Relaxed surfaces of ZnGeHf (I4/mmm)

Miller indices refer to the conventional cell with roughly a = 3.8 Å, c = 13.5 Å. A slab's termination, or an adsorbate's site, needn't be the most stable one. Unless it was free, the lattice is the bulk crystal's, which may come from another functional.

A (112) slab (8 Ge, 8 Hf and 8 Zn atoms), relaxed in r2SCAN:
24
Lattice="5.4513 0 0 0 7.3555 0 0 0 23.6981" pbc="T T F"
Ge 0 1.647 7.334
Hf 2.726 1.996 7.848
Zn 1.309 6.763 7.865
Zn 4.142 6.763 7.865
Ge 2.726 4.599 8.286
Hf 0 4.113 8.569
Ge 2.726 0.694 10.095
Hf 0 1.095 10.181
Zn 1.364 5.821 10.505
Zn 4.088 5.821 10.505
Hf 2.726 3.258 10.987
Ge 0 3.575 11.176
Ge 0 7.096 12.522
Hf 2.726 0.057 12.711
Zn 1.364 4.849 13.193
Zn 4.088 4.849 13.193
Hf 0 2.22 13.517
Ge 2.726 2.622 13.604
Hf 0 6.558 15.13
Ge 2.726 6.072 15.412
Hf 2.726 1.32 15.85
Zn 1.309 3.908 15.834
Zn 4.142 3.908 15.834
Ge 0 1.669 16.364

A (112) slab with H added as an adsorbate (16 Ge, 1 H, 16 Hf and 16 Zn atoms), relaxed in r2SCAN with the first 24 atoms held:
49
Lattice="5.4513 7.3555 0 -5.4513 7.3555 0 0 0 23.6981" pbc="T T F"
Ge 0 1.647 6.084
Ge 0 9.002 6.084
Zn -4.142 6.763 6.615
Zn -1.309 6.763 6.615
Zn 1.309 6.763 6.615
Zn 4.142 6.763 6.615
Hf -2.726 9.351 6.598
Hf 2.726 9.351 6.598
Ge -2.726 4.599 7.036
Ge 2.726 4.599 7.036
Hf 0 4.113 7.319
Hf 0 11.468 7.319
Ge -2.726 8.049 8.845
Ge 2.726 8.049 8.845
Hf 0 1.095 8.931
Hf 0 8.451 8.931
Zn -4.088 5.821 9.255
Zn -1.364 5.821 9.255
Zn 1.364 5.821 9.255
Zn 4.088 5.821 9.255
Hf -2.726 10.614 9.737
Hf 2.726 10.614 9.737
Ge 0 3.575 9.926
Ge 0 10.931 9.926
Ge -0.002 7.1 11.283
Ge 0.002 14.455 11.283
Hf 2.726 7.402 11.436
Hf -2.726 7.386 11.461
Zn 1.374 4.839 11.937
Zn -1.374 12.194 11.937
Zn -1.363 4.83 11.965
Zn 1.361 12.186 11.966
Hf 0.003 2.231 12.276
Hf -0.004 9.587 12.277
Ge -2.726 9.95 12.341
Ge 2.726 9.952 12.335
Hf -0.004 6.503 13.882
Hf 0.004 13.858 13.883
Ge 2.725 6.072 14.091
Ge -2.725 6.075 14.164
Zn 1.177 3.944 14.602
Hf -2.725 8.721 14.608
Hf 2.726 8.666 14.584
Zn -1.176 11.299 14.6
Zn -1.385 3.872 14.682
Zn 1.385 11.228 14.683
Ge -0.039 1.609 15.086
Ge 0.041 8.964 15.085
H -2.723 10.576 15.353

A (112) slab with H added as an adsorbate (16 Ge, 1 H, 16 Hf and 16 Zn atoms), relaxed in r2SCAN with the first 24 atoms held:
49
Lattice="5.4513 7.3555 0 -5.4513 7.3555 0 0 0 23.6981" pbc="T T F"
Ge 0 1.647 6.084
Ge 0 9.002 6.084
Zn -4.142 6.763 6.615
Zn -1.309 6.763 6.615
Zn 1.309 6.763 6.615
Zn 4.142 6.763 6.615
Hf -2.726 9.351 6.598
Hf 2.726 9.351 6.598
Ge -2.726 4.599 7.036
Ge 2.726 4.599 7.036
Hf 0 4.113 7.319
Hf 0 11.468 7.319
Ge -2.726 8.049 8.845
Ge 2.726 8.049 8.845
Hf 0 1.095 8.931
Hf 0 8.451 8.931
Zn -4.088 5.821 9.255
Zn -1.364 5.821 9.255
Zn 1.364 5.821 9.255
Zn 4.088 5.821 9.255
Hf -2.726 10.614 9.737
Hf 2.726 10.614 9.737
Ge 0 3.575 9.926
Ge 0 10.931 9.926
Ge 0 7.088 11.292
Ge 0.004 14.444 11.26
Hf 2.724 7.412 11.45
Hf -2.721 7.405 11.457
Zn 1.341 4.851 11.927
Zn -1.364 12.207 11.904
Zn 1.371 12.199 11.932
Zn -1.362 4.846 11.961
Hf 0.013 2.208 12.255
Hf 0.015 9.577 12.272
Ge -2.72 9.98 12.349
Ge 2.732 9.97 12.37
Hf 0.053 6.603 13.931
Hf 0.028 13.914 13.865
Ge 2.801 6.011 14.018
Ge -2.683 6.075 14.158
Zn -1.282 3.92 14.604
Zn 1.305 3.928 14.606
Hf 2.673 8.635 14.615
Hf -2.719 8.695 14.603
Zn -1.324 11.299 14.555
Zn 1.329 11.278 14.573
Ge -0.01 1.664 15.104
Ge -0.073 9.176 15.181
H 1.295 7.391 15.275

A (110) slab (16 Ge, 16 Hf and 16 Zn atoms), relaxed in r2SCAN:
48
Lattice="5.4513 0 0 0 13.6637 0 0 0 25.9027" pbc="T T F"
Zn 1.498 0 7.78
Zn 3.954 0 7.78
Ge 0 1.907 8.53
Ge 0 11.757 8.53
Ge 2.726 4.887 8.657
Ge 2.726 8.777 8.657
Hf 2.726 2.247 9.065
Hf 0 4.471 9.052
Hf 0 9.193 9.052
Hf 2.726 11.417 9.065
Zn 1.364 6.832 9.763
Zn 4.087 6.832 9.763
Zn 1.323 0 10.373
Zn 4.128 0 10.373
Hf 2.726 4.554 11.494
Hf 2.726 9.11 11.494
Hf 0 2.236 11.622
Ge 0 4.938 11.607
Ge 0 8.726 11.607
Hf 0 11.428 11.622
Ge 2.726 1.88 11.699
Ge 2.726 11.784 11.699
Zn 1.399 6.832 12.751
Zn 4.052 6.832 12.751
Zn 1.399 0 13.152
Zn 4.052 0 13.152
Ge 2.726 4.952 14.203
Ge 2.726 8.712 14.203
Ge 0 1.894 14.295
Hf 0 4.596 14.281
Hf 0 9.067 14.281
Ge 0 11.77 14.295
Hf 2.726 2.278 14.409
Hf 2.726 11.386 14.409
Zn 1.323 6.832 15.53
Zn 4.128 6.832 15.53
Zn 1.364 0 16.139
Zn 4.087 0 16.139
Hf 2.726 4.585 16.837
Hf 2.726 9.079 16.837
Hf 0 2.361 16.85
Hf 0 11.303 16.85
Ge 2.726 1.945 17.246
Ge 2.726 11.719 17.246
Ge 0 4.925 17.373
Ge 0 8.739 17.373
Zn 1.498 6.832 18.123
Zn 3.954 6.832 18.123

A (110) slab with H added as an adsorbate (32 Ge, 1 H, 32 Hf and 32 Zn atoms), relaxed in r2SCAN with the first 52 atoms held:
97
Lattice="10.9027 0 0 0 13.6637 0 0 0 25.9027" pbc="T T F"
Zn 1.498 0 6.53
Zn 3.954 0 6.53
Zn 6.949 0 6.53
Zn 9.405 0 6.53
Ge 0 1.907 7.28
Ge 5.451 1.907 7.28
Ge 0 11.757 7.28
Ge 5.451 11.757 7.28
Ge 2.726 4.887 7.407
Ge 8.177 4.887 7.407
Ge 2.726 8.777 7.407
Ge 8.177 8.777 7.407
Hf 2.726 2.247 7.815
Hf 8.177 2.247 7.815
Hf 0 4.471 7.802
Hf 5.451 4.471 7.802
Hf 0 9.193 7.802
Hf 5.451 9.193 7.802
Hf 2.726 11.417 7.815
Hf 8.177 11.417 7.815
Zn 1.364 6.832 8.513
Zn 4.087 6.832 8.513
Zn 6.816 6.832 8.513
Zn 9.538 6.832 8.513
Zn 1.323 0 9.123
Zn 4.128 0 9.123
Zn 6.774 0 9.123
Zn 9.58 0 9.123
Hf 2.726 4.554 10.244
Hf 8.177 4.554 10.244
Hf 2.726 9.11 10.244
Hf 8.177 9.11 10.244
Ge 2.726 1.88 10.449
Ge 8.177 1.88 10.449
Hf 0 2.236 10.372
Hf 5.451 2.236 10.372
Ge 0 4.938 10.357
Ge 5.451 4.938 10.357
Ge 0 8.726 10.357
Ge 5.451 8.726 10.357
Hf 0 11.428 10.372
Hf 5.451 11.428 10.372
Ge 2.726 11.784 10.449
Ge 8.177 11.784 10.449
Zn 1.399 6.832 11.501
Zn 4.052 6.832 11.501
Zn 6.85 6.832 11.501
Zn 9.504 6.832 11.501
Zn 1.399 0 11.902
Zn 4.052 0 11.902
Zn 6.85 0 11.902
Zn 9.504 0 11.902
Ge 2.725 4.951 12.95
Ge 8.178 4.951 12.95
Ge 2.725 8.712 12.95
Ge 8.178 8.712 12.95
Ge 0 1.902 13.044
Hf 0 4.594 13.039
Hf 5.451 4.597 13.035
Hf 0 9.07 13.039
Hf 5.451 9.067 13.035
Ge 0 11.762 13.044
Ge 5.451 1.887 13.052
Ge 5.451 11.776 13.052
Hf 2.735 2.277 13.164
Hf 8.167 2.277 13.164
Hf 2.735 11.387 13.164
Hf 8.167 11.387 13.164
Zn 1.325 6.832 14.275
Zn 4.128 6.832 14.282
Zn 6.775 6.832 14.282
Zn 9.578 6.832 14.275
Zn 1.617 0 14.719
Zn 9.286 0 14.719
Zn 4.158 0 15.088
Zn 6.744 0 15.088
H 0 0 15.637
Hf 0 2.289 15.595
Hf 5.451 2.409 15.592
Hf 2.724 4.591 15.582
Hf 8.179 4.591 15.582
Hf 2.724 9.073 15.582
Hf 8.179 9.073 15.582
Hf 5.451 11.255 15.592
Hf 0 11.375 15.595
Ge 2.737 1.962 16.03
Ge 8.165 1.962 16.03
Ge 2.737 11.702 16.03
Ge 8.165 11.702 16.03
Ge 0 4.887 16.121
Ge 5.451 4.96 16.116
Ge 5.451 8.704 16.116
Ge 0 8.777 16.121
Zn 1.464 6.832 16.874
Zn 3.92 6.832 16.884
Zn 6.982 6.832 16.884
Zn 9.439 6.832 16.874

A (110) slab with H added as an adsorbate (32 Ge, 1 H, 32 Hf and 32 Zn atoms), relaxed in r2SCAN with the first 52 atoms held:
97
Lattice="10.9027 0 0 0 13.6637 0 0 0 25.9027" pbc="T T F"
Zn 1.498 0 6.53
Zn 3.954 0 6.53
Zn 6.949 0 6.53
Zn 9.405 0 6.53
Ge 0 1.907 7.28
Ge 5.451 1.907 7.28
Ge 0 11.757 7.28
Ge 5.451 11.757 7.28
Ge 2.726 4.887 7.407
Ge 8.177 4.887 7.407
Ge 2.726 8.777 7.407
Ge 8.177 8.777 7.407
Hf 2.726 2.247 7.815
Hf 8.177 2.247 7.815
Hf 0 4.471 7.802
Hf 5.451 4.471 7.802
Hf 0 9.193 7.802
Hf 5.451 9.193 7.802
Hf 2.726 11.417 7.815
Hf 8.177 11.417 7.815
Zn 1.364 6.832 8.513
Zn 4.087 6.832 8.513
Zn 6.816 6.832 8.513
Zn 9.538 6.832 8.513
Zn 1.323 0 9.123
Zn 4.128 0 9.123
Zn 6.774 0 9.123
Zn 9.58 0 9.123
Hf 2.726 4.554 10.244
Hf 8.177 4.554 10.244
Hf 2.726 9.11 10.244
Hf 8.177 9.11 10.244
Ge 2.726 1.88 10.449
Ge 8.177 1.88 10.449
Hf 0 2.236 10.372
Hf 5.451 2.236 10.372
Ge 0 4.938 10.357
Ge 5.451 4.938 10.357
Ge 0 8.726 10.357
Ge 5.451 8.726 10.357
Hf 0 11.428 10.372
Hf 5.451 11.428 10.372
Ge 2.726 11.784 10.449
Ge 8.177 11.784 10.449
Zn 1.399 6.832 11.501
Zn 4.052 6.832 11.501
Zn 6.85 6.832 11.501
Zn 9.504 6.832 11.501
Zn 1.399 0 11.902
Zn 4.052 0 11.902
Zn 6.85 0 11.902
Zn 9.504 0 11.902
Ge 2.732 4.948 12.95
Ge 8.17 4.948 12.95
Ge 2.732 8.716 12.95
Ge 8.17 8.716 12.95
Ge 0 1.909 13.041
Ge 5.451 1.896 13.05
Hf 0 4.61 13.014
Hf 5.451 4.601 13.032
Hf 0 9.054 13.014
Hf 5.451 9.063 13.032
Ge 0 11.755 13.041
Ge 5.451 11.768 13.05
Hf 2.726 2.275 13.158
Hf 8.176 2.275 13.158
Hf 2.726 11.389 13.158
Hf 8.176 11.389 13.158
Zn 4.12 6.832 14.306
Zn 6.782 6.832 14.306
Zn 1.317 6.832 14.376
Zn 9.586 6.832 14.376
Zn 1.377 0 14.888
Zn 4.096 0 14.949
Zn 6.806 0 14.949
Zn 9.526 0 14.888
Hf 0 2.344 15.592
Hf 5.451 2.387 15.599
Hf 2.723 4.607 15.588
Hf 8.18 4.607 15.588
Hf 2.723 9.057 15.588
Hf 8.18 9.057 15.588
Hf 0 11.32 15.592
Hf 5.451 11.277 15.599
Ge 0 4.926 15.936
Ge 0 8.737 15.936
Ge 2.724 1.968 16
Ge 8.179 1.968 16
Ge 2.724 11.695 16
Ge 8.179 11.695 16
Ge 5.451 4.957 16.145
Ge 5.451 8.707 16.145
Zn 3.848 6.832 16.896
Zn 7.055 6.832 16.896
Zn 1.338 6.832 17.21
Zn 9.565 6.832 17.21
H 0 6.832 18.329

A (110) slab with H added as an adsorbate (32 Ge, 1 H, 32 Hf and 32 Zn atoms), relaxed in r2SCAN with the first 52 atoms held:
97
Lattice="10.9027 0 0 0 13.6637 0 0 0 25.9027" pbc="T T F"
Zn 1.498 0 6.53
Zn 3.954 0 6.53
Zn 6.949 0 6.53
Zn 9.405 0 6.53
Ge 0 1.907 7.28
Ge 5.451 1.907 7.28
Ge 0 11.757 7.28
Ge 5.451 11.757 7.28
Ge 2.726 4.887 7.407
Ge 8.177 4.887 7.407
Ge 2.726 8.777 7.407
Ge 8.177 8.777 7.407
Hf 2.726 2.247 7.815
Hf 8.177 2.247 7.815
Hf 0 4.471 7.802
Hf 5.451 4.471 7.802
Hf 0 9.193 7.802
Hf 5.451 9.193 7.802
Hf 2.726 11.417 7.815
Hf 8.177 11.417 7.815
Zn 1.364 6.832 8.513
Zn 4.087 6.832 8.513
Zn 6.816 6.832 8.513
Zn 9.538 6.832 8.513
Zn 1.323 0 9.123
Zn 4.128 0 9.123
Zn 6.774 0 9.123
Zn 9.58 0 9.123
Hf 2.726 4.554 10.244
Hf 8.177 4.554 10.244
Hf 2.726 9.11 10.244
Hf 8.177 9.11 10.244
Ge 2.726 1.88 10.449
Ge 8.177 1.88 10.449
Hf 0 2.236 10.372
Hf 5.451 2.236 10.372
Ge 0 4.938 10.357
Ge 5.451 4.938 10.357
Ge 0 8.726 10.357
Ge 5.451 8.726 10.357
Hf 0 11.428 10.372
Hf 5.451 11.428 10.372
Ge 2.726 11.784 10.449
Ge 8.177 11.784 10.449
Zn 1.399 6.832 11.501
Zn 4.052 6.832 11.501
Zn 6.85 6.832 11.501
Zn 9.504 6.832 11.501
Zn 1.399 0 11.902
Zn 4.052 0 11.902
Zn 6.85 0 11.902
Zn 9.504 0 11.902
Ge 8.177 4.949 12.946
Ge 0 1.896 13.043
Ge 5.451 1.896 13.043
Hf 0.009 4.593 13.034
Hf 5.442 4.593 13.033
Ge 2.725 4.948 12.973
Ge 2.726 8.716 12.959
Ge 8.177 8.726 12.952
Hf 5.455 9.067 13.037
Hf 10.901 9.066 13.038
Ge -0.001 11.767 13.043
Ge 5.452 11.767 13.042
Hf 2.726 2.265 13.151
Hf 8.177 2.275 13.155
Hf 2.726 11.386 13.173
Hf 8.177 11.4 13.16
Zn 1.323 6.83 14.285
Zn 4.128 6.83 14.283
Zn 6.775 6.833 14.282
Zn 9.58 6.833 14.282
Zn 1.36 0.008 14.904
Zn 4.091 0.008 14.904
Zn 6.817 0.016 14.891
Zn 9.539 0.015 14.893
Hf 0.005 2.374 15.589
Hf 5.447 2.372 15.589
Hf 2.726 4.585 15.638
Hf 8.177 4.588 15.573
Hf 2.727 9.085 15.604
Hf 8.178 9.091 15.593
Hf -0.001 11.319 15.594
Hf 5.454 11.32 15.594
Ge 2.726 1.952 16.007
Ge 8.177 1.96 15.996
Ge 2.726 11.729 15.995
Ge 8.178 11.732 15.988
Ge 5.484 4.939 16.077
Ge 10.87 4.94 16.076
Ge 5.474 8.771 16.094
Ge 10.882 8.769 16.094
Zn 6.955 6.848 16.881
Zn 9.398 6.848 16.881
Zn 1.486 6.874 16.871
Zn 3.972 6.875 16.87
H 2.723 5.502 17.417
